Relaxed structures: P21/m HfS3(001) on Ibam SiS2(110)

5 cells of HfS3(001) on 3 of SiS2(110), with [1-10] along [1-11]; the film is strained by +2.9% and −3.1% in the plane and −0.4% along its normal. The learned potential PET-MAD placed the film on the substrate, for up to three pairs of terminations. DFT then relaxed up to 6 Å on each side of the interface, with the rest of the substrate held and the rest of the film rigid, and the same atoms of each slab alone.

The interface (30 Hf, 138 S and 24 Si atoms), relaxed in r2SCAN+rVV10:
192
Lattice="2.7623 5.5059 0 -13.8113 5.5059 0 0 0 57.6" pbc="T T F"
S -5.527 2.63 6.693
S -0.003 2.63 6.693
S -8.29 8.136 6.693
S -8.291 4.526 7.925
S -2.766 4.526 7.925
S -11.053 10.031 7.925
Si -6.907 2.942 8.287
Si -4.148 2.942 8.289
Si -1.383 2.942 8.287
Si 1.377 2.941 8.289
Si -9.669 8.448 8.287
Si -6.91 8.447 8.289
S -2.764 1.352 8.627
S -11.051 6.858 8.627
S -5.526 6.858 8.627
S -5.528 3.262 9.88
S -0.003 3.262 9.88
S -8.29 8.768 9.88
S -8.287 5.273 11.565
S -2.762 5.273 11.565
S -11.049 10.779 11.565
S -2.762 1.712 12.709
S -11.049 7.218 12.709
S -5.525 7.218 12.709
Si -12.43 5.654 13.143
Si -9.668 5.654 13.143
Si -6.906 5.654 13.143
Si -4.143 5.654 13.143
Si -1.381 5.654 13.143
Si 1.381 5.654 13.143
S -5.524 4.09 13.578
S 0 4.09 13.578
S -8.287 9.596 13.578
S 0 0.529 14.722
S -8.287 6.035 14.722
S -2.762 6.035 14.722
S -2.762 2.446 16.376
S -11.049 7.952 16.376
S -5.525 7.952 16.376
S -5.524 4.391 17.519
S 0 4.391 17.519
S -8.287 9.897 17.519
Si -6.906 2.827 17.954
Si -4.143 2.827 17.954
Si -1.381 2.827 17.954
Si 1.381 2.827 17.954
Si -9.668 8.333 17.954
Si -6.906 8.333 17.954
S 0 1.263 18.388
S -8.287 6.769 18.388
S -2.762 6.769 18.388
S -2.761 3.207 19.534
S -11.049 8.712 19.535
S -5.525 8.724 19.53
S -5.444 5.22 21.135
S -11.077 5.134 21.181
S 0.046 5.178 21.272
S -8.307 7.087 22.309
S -2.705 7.161 22.429
S 0.06 1.572 22.53
Si -9.635 5.466 22.72
Si -6.872 5.554 22.685
Si -12.393 5.458 22.836
Si -4.115 5.595 22.767
Si -1.347 5.566 22.842
Si 1.412 5.516 22.879
S -8.201 3.935 23.093
S -2.757 4.018 23.251
S -11.039 9.423 23.281
S -5.545 5.971 24.291
S -10.949 5.73 24.371
S 0.018 5.906 24.44
S -2.462 2.787 27.338
S -0.6 3.703 27.308
S -8.533 3.888 27.32
S -6.675 4.813 27.337
S 1.964 4.977 27.339
S -12.764 5.927 27.311
S -2.266 7.017 27.288
S -8.343 8.111 27.285
S -4.114 6.073 27.366
S -10.205 7.197 27.376
Hf -0.696 1.602 28.849
Hf -2.341 4.903 28.85
Hf -6.77 2.702 28.851
Hf -8.426 6.007 28.85
Hf -10.078 9.315 28.852
S -4.557 3.802 29.817
S -10.633 4.904 29.815
S -0.138 6.007 29.815
S -6.217 7.11 29.816
S -12.293 8.211 29.818
S -1.518 3.253 30.692
S -7.596 4.354 30.692
S -13.672 5.458 30.691
S -3.174 6.558 30.69
S -9.251 7.661 30.692
Hf -3.729 2.154 31.658
Hf 0.691 4.356 31.658
Hf -5.386 5.457 31.658
Hf -11.463 6.559 31.658
Hf -7.043 8.761 31.658
S -1.965 0.946 33.18
S 0.588 2.256 33.18
S -5.489 3.357 33.18
S -3.623 4.25 33.18
S -9.7 5.351 33.18
S -1.069 5.559 33.18
S -7.146 6.66 33.18
S -5.28 7.553 33.18
S -11.357 8.655 33.18
S -8.804 9.964 33.18
S -3.979 2.022 36.238
S -1.416 3.316 36.22
S 0.441 4.224 36.238
S -7.493 4.418 36.22
S -5.636 5.326 36.238
S -13.57 5.519 36.22
S -11.713 6.427 36.238
S -3.074 6.62 36.22
S -9.151 7.721 36.22
S -7.293 8.629 36.238
Hf 0.333 2.115 37.75
Hf -5.744 3.216 37.75
Hf -1.325 5.418 37.75
Hf -7.402 6.52 37.75
Hf -9.059 9.823 37.75
S -1.878 1.013 38.708
S -3.536 4.317 38.708
S -9.613 5.418 38.708
S -5.193 7.62 38.708
S -11.27 8.722 38.708
S -0.498 3.765 39.583
S -6.575 4.866 39.583
S -12.652 5.968 39.583
S -2.156 7.069 39.583
S -8.233 8.17 39.583
Hf -2.706 2.663 40.541
Hf -8.783 3.764 40.541
Hf 1.713 4.866 40.541
Hf -4.364 5.967 40.541
Hf -10.441 7.068 40.541
S -0.943 1.456 42.062
S -4.467 3.866 42.062
S -2.6 4.759 42.062
S -10.544 4.967 42.062
S -8.677 5.86 42.062
S -0.047 6.069 42.062
S -6.124 7.17 42.062
S -4.258 8.063 42.062
S -12.201 8.271 42.062
S -10.335 9.164 42.062
S -2.956 2.531 45.121
S -9.033 3.633 45.121
S -0.394 3.826 45.103
S 1.463 4.734 45.121
S -6.471 4.927 45.103
S -4.614 5.835 45.121
S -12.548 6.028 45.103
S -10.691 6.936 45.121
S -2.051 7.129 45.103
S -8.128 8.23 45.103
Hf -4.722 3.725 46.633
Hf -10.799 4.827 46.633
Hf -0.302 5.928 46.633
Hf -6.379 7.029 46.633
Hf -12.456 8.13 46.633
S -0.857 1.527 47.586
S -2.514 4.83 47.586
S -8.591 5.932 47.586
S -4.172 8.134 47.586
S -10.248 9.235 47.586
S -3.894 2.074 48.455
S 0.525 4.276 48.455
S -5.552 5.377 48.455
S -11.629 6.478 48.455
S -7.209 8.681 48.455
Hf -1.683 3.176 49.412
Hf -7.76 4.278 49.412
Hf -3.34 6.48 49.412
Hf -9.417 7.581 49.412
Hf -11.075 10.885 49.412
S -1.783 1.069 50.93
S 0.075 1.983 50.933
S -6.002 3.085 50.933
S -3.441 4.373 50.93
S -1.582 5.287 50.933
S -9.518 5.474 50.93
S -7.659 6.388 50.933
S -5.098 7.677 50.93
S -11.175 8.778 50.93
S -9.317 9.692 50.933

The strained slab of P21/m HfS3(001) alone (30 Hf and 90 S atoms), relaxed in r2SCAN+rVV10:
120
Lattice="2.7623 5.5059 0 -13.8113 5.5059 0 0 0 38.4" pbc="T T F"
S -2.445 2.788 7.385
S -0.591 3.722 7.384
S -8.522 3.889 7.385
S -6.668 4.823 7.384
S 1.974 4.991 7.385
S -12.745 5.924 7.384
S -4.102 6.092 7.385
S -2.248 7.026 7.385
S -10.18 7.193 7.385
S -8.325 8.127 7.384
Hf -0.689 1.604 8.908
Hf -6.766 2.705 8.908
Hf -2.346 4.907 8.908
Hf -8.423 6.008 8.908
Hf -10.081 9.312 8.908
S -4.556 3.806 9.873
S -10.633 4.907 9.873
S -0.137 6.008 9.873
S -6.214 7.11 9.873
S -12.291 8.211 9.873
S -1.517 3.256 10.749
S -7.594 4.357 10.749
S -13.671 5.458 10.749
S -3.175 6.559 10.749
S -9.252 7.66 10.749
Hf -3.728 2.156 11.713
Hf 0.692 4.358 11.713
Hf -5.385 5.459 11.713
Hf -11.462 6.56 11.713
Hf -7.042 8.763 11.713
S -1.964 0.948 13.235
S 0.589 2.257 13.234
S -5.488 3.358 13.234
S -3.622 4.251 13.235
S -9.699 5.353 13.235
S -1.068 5.561 13.234
S -7.145 6.662 13.234
S -5.279 7.555 13.235
S -11.356 8.656 13.235
S -8.803 9.966 13.234
S -3.978 2.024 16.293
S -1.415 3.318 16.275
S 0.442 4.226 16.293
S -7.492 4.419 16.275
S -5.635 5.327 16.293
S -13.569 5.52 16.275
S -11.712 6.428 16.293
S -3.073 6.622 16.275
S -9.15 7.723 16.275
S -7.292 8.631 16.293
Hf 0.334 2.117 17.805
Hf -5.743 3.218 17.805
Hf -1.324 5.42 17.805
Hf -7.401 6.521 17.805
Hf -9.058 9.825 17.805
S -1.877 1.015 18.762
S -3.535 4.319 18.762
S -9.612 5.42 18.762
S -5.192 7.622 18.762
S -11.269 8.723 18.762
S -0.497 3.767 19.637
S -6.574 4.868 19.637
S -12.651 5.969 19.637
S -2.155 7.071 19.637
S -8.232 8.172 19.637
Hf -2.705 2.665 20.595
Hf -8.782 3.766 20.595
Hf 1.714 4.867 20.595
Hf -4.363 5.968 20.595
Hf -10.44 7.07 20.595
S -0.942 1.457 22.117
S -4.466 3.868 22.117
S -2.599 4.761 22.117
S -10.543 4.969 22.117
S -8.676 5.862 22.117
S -0.046 6.07 22.117
S -6.123 7.171 22.117
S -4.257 8.064 22.117
S -12.2 8.273 22.117
S -10.334 9.166 22.117
S -2.955 2.533 25.175
S -9.032 3.634 25.175
S -0.393 3.827 25.157
S 1.464 4.736 25.175
S -6.47 4.929 25.157
S -4.613 5.837 25.175
S -12.547 6.03 25.157
S -10.69 6.938 25.175
S -2.05 7.131 25.157
S -8.127 8.232 25.157
Hf -4.721 3.727 26.688
Hf -10.798 4.828 26.688
Hf -0.301 5.93 26.688
Hf -6.378 7.031 26.688
Hf -12.455 8.132 26.688
S -0.856 1.529 27.641
S -2.513 4.832 27.641
S -8.59 5.933 27.641
S -4.171 8.136 27.641
S -10.248 9.237 27.641
S -3.893 2.075 28.509
S 0.526 4.278 28.509
S -5.551 5.379 28.509
S -11.628 6.48 28.509
S -7.208 8.682 28.509
Hf -1.682 3.178 29.466
Hf -7.759 4.279 29.466
Hf -3.339 6.482 29.466
Hf -9.416 7.583 29.466
Hf -11.074 10.886 29.466
S -1.782 1.071 30.984
S 0.076 1.985 30.988
S -6.001 3.086 30.988
S -3.44 4.375 30.984
S -1.581 5.289 30.988
S -9.517 5.476 30.984
S -7.658 6.39 30.988
S -5.097 7.678 30.984
S -11.174 8.779 30.984
S -9.316 9.693 30.988
